Relaxed structures: Fm-3m Co2FeAl(110) on Cmcm ZrGe2(010)

2 cells of Co2FeAl(110) on 3 of ZrGe2(010), with [1-10] along [100]; the film is strained by +0.0% and −4.5% in the plane and +2.5% along its normal. The learned potential PET-MAD placed the film on the substrate, for up to three pairs of terminations. DFT then relaxed up to 6 Å on each side of the interface, with the rest of the substrate held and the rest of the film rigid, and the same atoms of each slab alone.

The interface (12 Al, 24 Co, 12 Fe, 24 Ge and 12 Zr atoms), relaxed in r2SCAN+rVV10:
84
Lattice="0 3.81 0 -11.287 0 0 0 0 40.32" pbc="T T F"
Ge -8.466 1.904 7.352
Ge -4.704 1.904 7.352
Ge -0.941 1.904 7.352
Zr -10.349 3.809 8.03
Zr -6.587 3.809 8.03
Zr -2.824 3.809 8.03
Ge -8.463 0 10.193
Ge -4.701 0 10.193
Ge -0.939 0 10.193
Ge -10.344 1.905 10.178
Ge -6.582 1.905 10.178
Ge -2.819 1.905 10.178
Zr -8.465 1.905 12.386
Zr -4.703 1.905 12.386
Zr -0.941 1.905 12.386
Ge -10.346 0 13.111
Ge -6.584 0 13.111
Ge -2.822 0 13.111
Ge -8.465 0 14.859
Ge -4.703 0 14.859
Ge -0.941 0 14.859
Zr -10.346 1.905 15.584
Zr -6.584 1.905 15.584
Zr -2.822 1.905 15.584
Ge -6.582 0.001 17.721
Ge -8.458 1.906 17.745
Ge -4.707 1.906 17.745
Ge -10.355 0.001 17.817
Ge -2.81 0.001 17.817
Ge -0.939 1.905 17.9
Zr -8.372 0.001 19.881
Zr -4.79 0.001 19.88
Zr -0.94 0 20.188
Ge -10.116 1.907 20.76
Ge -6.58 1.906 20.765
Ge -3.047 1.904 20.761
Fe -6.576 0.002 22.623
Co -8.085 1.907 22.595
Co -5.068 1.907 22.591
Al -9.504 0.003 22.724
Al -3.65 0.002 22.725
Co -10.949 1.908 22.867
Co -2.205 1.908 22.866
Fe -0.936 0.003 23.044
Al -6.577 1.907 24.649
Co -7.994 0.002 24.679
Co -5.16 0.002 24.678
Fe -9.383 1.907 24.773
Fe -3.771 1.907 24.774
Co -10.78 0.002 24.852
Co -2.375 0.002 24.853
Al -0.934 1.907 24.946
Fe -6.576 0.002 26.744
Al -9.358 0.002 26.805
Al -3.795 0.002 26.806
Co -10.781 1.907 26.831
Co -7.961 1.907 26.753
Co -5.192 1.907 26.753
Co -2.372 1.907 26.833
Fe -0.932 0.002 26.854
Co -10.808 0.003 28.81
Co -7.986 0.003 28.81
Co -5.164 0.003 28.81
Co -2.343 0.003 28.81
Fe -9.397 1.908 28.81
Al -6.575 1.908 28.81
Fe -3.753 1.908 28.81
Al -0.932 1.908 28.81
Al -9.397 0.003 30.855
Fe -6.575 0.003 30.855
Al -3.753 0.003 30.855
Fe -0.932 0.003 30.855
Co -10.808 1.908 30.855
Co -7.986 1.908 30.855
Co -5.164 1.908 30.855
Co -2.343 1.908 30.855
Co -10.808 0.003 32.9
Co -7.986 0.003 32.9
Co -5.164 0.003 32.9
Co -2.343 0.003 32.9
Fe -9.397 1.908 32.9
Al -6.575 1.908 32.9
Fe -3.753 1.908 32.9
Al -0.932 1.908 32.9

The strained slab of Fm-3m Co2FeAl(110) alone (12 Al, 24 Co and 12 Fe atoms), relaxed in r2SCAN+rVV10:
48
Lattice="0 3.81 0 -11.287 0 0 0 0 24" pbc="T T F"
Al -9.34 0.803 6.906
Al -3.696 0.803 6.906
Co -10.762 2.708 6.995
Co -7.917 2.708 6.995
Co -5.119 2.708 6.995
Co -2.274 2.708 6.995
Fe -6.518 0.803 7.063
Fe -0.875 0.803 7.063
Co -10.742 0.803 8.989
Co -7.938 0.803 8.989
Co -5.098 0.803 8.989
Co -2.295 0.803 8.989
Fe -9.34 2.708 8.978
Al -6.518 2.708 9.024
Fe -3.696 2.708 8.978
Al -0.875 2.708 9.024
Al -9.34 0.803 11.017
Fe -6.518 0.803 11.015
Al -3.696 0.803 11.017
Fe -0.875 0.803 11.015
Co -10.75 2.708 11.01
Co -7.93 2.708 11.01
Co -5.106 2.708 11.01
Co -2.286 2.708 11.01
Co -10.751 0.803 13.023
Co -7.929 0.803 13.023
Co -5.107 0.803 13.023
Co -2.285 0.803 13.023
Fe -9.34 2.708 13.023
Al -6.518 2.708 13.023
Fe -3.696 2.708 13.023
Al -0.875 2.708 13.023
Al -9.34 0.803 15.068
Fe -6.518 0.803 15.068
Al -3.696 0.803 15.068
Fe -0.875 0.803 15.068
Co -10.751 2.708 15.068
Co -7.929 2.708 15.068
Co -5.107 2.708 15.068
Co -2.285 2.708 15.068
Co -10.751 0.803 17.113
Co -7.929 0.803 17.113
Co -5.107 0.803 17.113
Co -2.285 0.803 17.113
Fe -9.34 2.708 17.113
Al -6.518 2.708 17.113
Fe -3.696 2.708 17.113
Al -0.875 2.708 17.113

The interface (12 Al, 24 Co, 12 Fe, 24 Ge and 12 Zr atoms), relaxed in r2SCAN+rVV10:
84
Lattice="0 3.81 0 -11.287 0 0 0 0 38.4" pbc="T T F"
Ge -8.463 0.004 6.54
Ge -4.7 0.004 6.54
Ge -0.938 0.004 6.54
Ge -10.348 1.903 6.516
Ge -6.585 1.903 6.516
Ge -2.823 1.903 6.516
Zr -8.467 1.9 8.828
Zr -4.705 1.9 8.828
Zr -0.943 1.9 8.828
Ge -10.348 3.805 9.316
Ge -6.586 3.805 9.316
Ge -2.823 3.805 9.316
Ge -8.465 0 11.169
Ge -4.703 0 11.169
Ge -0.941 0 11.169
Zr -10.346 1.905 11.894
Zr -6.584 1.905 11.894
Zr -2.822 1.905 11.894
Ge -10.346 0 14.073
Ge -6.584 0 14.073
Ge -2.822 0 14.073
Ge -8.465 1.905 14.083
Ge -4.703 1.905 14.083
Ge -0.941 1.905 14.083
Zr -0.943 3.809 16.246
Zr -8.444 3.809 16.259
Zr -4.71 3.809 16.27
Ge -10.319 1.904 16.942
Ge -2.88 1.904 17.049
Ge -6.539 1.904 17.096
Ge -0.908 1.904 18.658
Ge -8.477 1.904 18.809
Zr -6.579 3.809 19.322
Zr -2.761 3.809 19.325
Zr -10.356 3.809 19.378
Ge -4.647 1.904 19.581
Al -0.417 1.903 21.541
Co -4.672 3.808 21.527
Fe -8.973 1.903 21.558
Al -6.195 1.903 21.703
Fe -3.194 1.903 21.714
Co -7.615 3.808 21.692
Co -1.803 3.808 21.7
Co -10.33 3.808 21.836
Co -4.702 1.903 23.643
Fe -6.112 3.808 23.65
Co -10.343 1.903 23.698
Co -7.534 1.903 23.69
Co -1.845 1.903 23.673
Al -8.922 3.808 23.749
Al -3.286 3.808 23.659
Fe -0.452 3.808 23.741
Fe -8.922 1.903 25.703
Al -6.095 1.903 25.684
Fe -3.282 1.903 25.681
Al -0.46 1.903 25.707
Co -10.333 3.808 25.722
Co -7.505 3.808 25.701
Co -4.689 3.808 25.677
Co -1.879 3.808 25.702
Co -10.333 1.903 27.706
Co -7.511 1.903 27.706
Co -4.69 1.903 27.706
Co -1.868 1.903 27.706
Al -8.922 3.808 27.706
Fe -6.101 3.808 27.706
Al -3.279 3.808 27.706
Fe -0.457 3.808 27.706
Fe -8.922 1.903 29.751
Al -6.101 1.903 29.751
Fe -3.279 1.903 29.751
Al -0.457 1.903 29.751
Co -10.333 3.808 29.751
Co -7.511 3.808 29.751
Co -4.69 3.808 29.751
Co -1.868 3.808 29.751
Co -10.333 1.903 31.796
Co -7.511 1.903 31.796
Co -4.69 1.903 31.796
Co -1.868 1.903 31.796
Al -8.922 3.808 31.796
Fe -6.101 3.808 31.796
Al -3.279 3.808 31.796
Fe -0.457 3.808 31.796

The interface (12 Al, 24 Co, 12 Fe, 24 Ge and 12 Zr atoms), relaxed in r2SCAN+rVV10:
84
Lattice="0 3.81 0 -11.287 0 0 0 0 38.4" pbc="T T F"
Ge -10.346 1.902 6.66
Ge -6.584 1.902 6.66
Ge -2.821 1.902 6.66
Zr -8.467 3.808 6.756
Zr -4.705 3.808 6.756
Zr -0.943 3.808 6.756
Ge -8.467 1.903 8.783
Ge -4.705 1.903 8.783
Ge -0.942 1.903 8.783
Zr -10.347 3.807 9.585
Zr -6.585 3.807 9.585
Zr -2.822 3.807 9.585
Ge -8.465 0 11.747
Ge -4.703 0 11.747
Ge -0.941 0 11.747
Ge -10.346 1.905 11.737
Ge -6.584 1.905 11.737
Ge -2.822 1.905 11.737
Zr -8.465 1.905 13.926
Zr -4.703 1.905 13.926
Zr -0.941 1.905 13.926
Ge -10.346 0 14.651
Ge -6.584 0 14.651
Ge -2.822 0 14.651
Ge -4.7 0.038 16.406
Ge -0.943 0.038 16.406
Ge -8.465 3.798 16.401
Zr -10.347 1.89 17.157
Zr -6.584 1.889 17.157
Zr -2.821 1.998 17.183
Ge -8.466 1.804 19.345
Ge -4.721 1.95 19.336
Ge -0.922 1.952 19.335
Ge -2.821 0.192 19.373
Ge -10.343 3.779 19.353
Ge -6.588 3.776 19.353
Co -4.23 0.947 21.461
Co -1.403 0.947 21.46
Co -9.859 0.957 21.503
Co -7.061 0.957 21.504
Al -8.46 2.896 21.648
Fe -5.623 2.869 21.576
Fe -0.011 2.869 21.576
Al -2.817 2.823 21.655
Al -11.284 0.966 23.539
Al -5.636 0.966 23.539
Fe -8.46 0.971 23.569
Fe -2.816 0.956 23.56
Co -9.879 2.872 23.561
Co -7.041 2.872 23.561
Co -4.233 2.87 23.561
Co -1.4 2.87 23.561
Co -9.877 0.971 25.564
Co -7.043 0.971 25.564
Co -4.232 0.974 25.562
Co -1.401 0.974 25.562
Fe -11.281 2.876 25.583
Al -8.46 2.876 25.585
Fe -5.638 2.876 25.583
Al -2.816 2.879 25.587
Al -11.282 0.973 27.582
Fe -8.46 0.973 27.582
Al -5.638 0.973 27.582
Fe -2.816 0.973 27.582
Co -9.871 2.878 27.582
Co -7.049 2.878 27.582
Co -4.227 2.878 27.582
Co -1.405 2.878 27.582
Co -9.871 0.973 29.627
Co -7.049 0.973 29.627
Co -4.227 0.973 29.627
Co -1.405 0.973 29.627
Fe -11.282 2.878 29.627
Al -8.46 2.878 29.627
Fe -5.638 2.878 29.627
Al -2.816 2.878 29.627
Al -11.282 0.973 31.672
Fe -8.46 0.973 31.672
Al -5.638 0.973 31.672
Fe -2.816 0.973 31.672
Co -9.871 2.878 31.672
Co -7.049 2.878 31.672
Co -4.227 2.878 31.672
Co -1.405 2.878 31.672
